Relaxed structures: Fm-3m LaS(100) on Pa-3 PtP2(100)

2 cells of LaS(100) on 1 of PtP2(100), with [010] along [010]; the film is strained by −2.6% and −2.6% in the plane and +0.9% along its normal. The learned potential PET-MAD placed the film on the substrate, for up to three pairs of terminations. DFT then relaxed up to 6 Å on each side of the interface, with the rest of the substrate held and the rest of the film rigid, and the same atoms of each slab alone.

The interface (8 La, 32 P, 16 Pt and 8 S atoms), relaxed in r2SCAN+rVV10:
64
Lattice="5.7128 0 0 0 5.7128 0 0 0 46.08" pbc="T T F"
P 5.02 0.727 6.535
P 3.548 3.588 6.54
Pt 2.9 0.003 7.218
Pt 5.668 2.86 7.216
P 2.221 2.241 7.638
P 0.633 5.098 7.64
P 5.078 2.217 9.361
P 3.492 5.073 9.364
Pt 2.852 2.851 9.973
Pt 0.004 5.709 9.974
P 2.219 0.636 10.581
P 0.638 3.492 10.58
P 5.085 0.628 12.186
P 3.484 3.484 12.186
Pt 2.856 0 12.814
Pt 0 2.856 12.814
P 2.228 2.228 13.441
P 0.628 5.085 13.441
P 5.085 2.228 15.042
P 3.484 5.085 15.042
Pt 0 0 15.67
Pt 2.856 2.856 15.67
P 2.228 0.628 16.298
P 0.628 3.484 16.298
P 5.085 0.628 17.898
P 3.484 3.484 17.898
Pt 2.856 0 18.526
Pt 0 2.856 18.526
P 2.228 2.228 19.154
P 0.628 5.085 19.154
P 5.085 2.228 20.755
P 3.484 5.085 20.755
Pt 0 0 21.383
Pt 2.856 2.856 21.383
P 2.228 0.628 22.011
P 0.628 3.484 22.011
P 5.096 0.632 23.617
P 3.474 3.494 23.618
Pt 2.866 0.008 24.235
Pt 5.705 2.863 24.224
P 2.22 2.228 24.855
P 0.639 5.088 24.86
P 5.074 2.277 26.526
P 3.495 5.143 26.55
Pt 0.029 0.066 27.105
Pt 2.843 2.932 27.096
P 0.647 3.579 27.683
P 2.238 0.729 27.755
La 4.404 1.832 29.594
La 1.551 4.729 30.109
S 4.394 4.705 30.686
S 1.532 1.875 30.761
La 1.533 1.859 33.548
S 4.39 1.855 33.514
S 1.535 4.716 33.454
La 4.392 4.712 33.517
S 1.529 1.857 36.502
La 4.388 1.856 36.509
La 1.531 4.713 36.509
S 4.386 4.713 36.502
La 1.529 1.858 39.335
La 4.385 4.714 39.335
S 4.386 1.858 39.598
S 1.529 4.715 39.598

The strained slab of Fm-3m LaS(100) alone (8 La and 8 S atoms), relaxed in r2SCAN+rVV10:
16
Lattice="5.7128 0 0 0 5.7128 0 0 0 22.4" pbc="T T F"
S 1.506 1.841 6.658
S 4.363 4.697 6.658
La 4.363 1.841 6.927
La 1.507 4.697 6.927
La 1.508 1.841 9.713
La 4.364 4.697 9.713
S 4.365 1.841 9.755
S 1.508 4.697 9.755
S 1.509 1.84 12.662
La 4.367 1.84 12.668
La 1.511 4.697 12.668
S 4.365 4.697 12.662
La 1.508 1.841 15.494
La 4.365 4.698 15.494
S 4.365 1.842 15.758
S 1.509 4.698 15.758
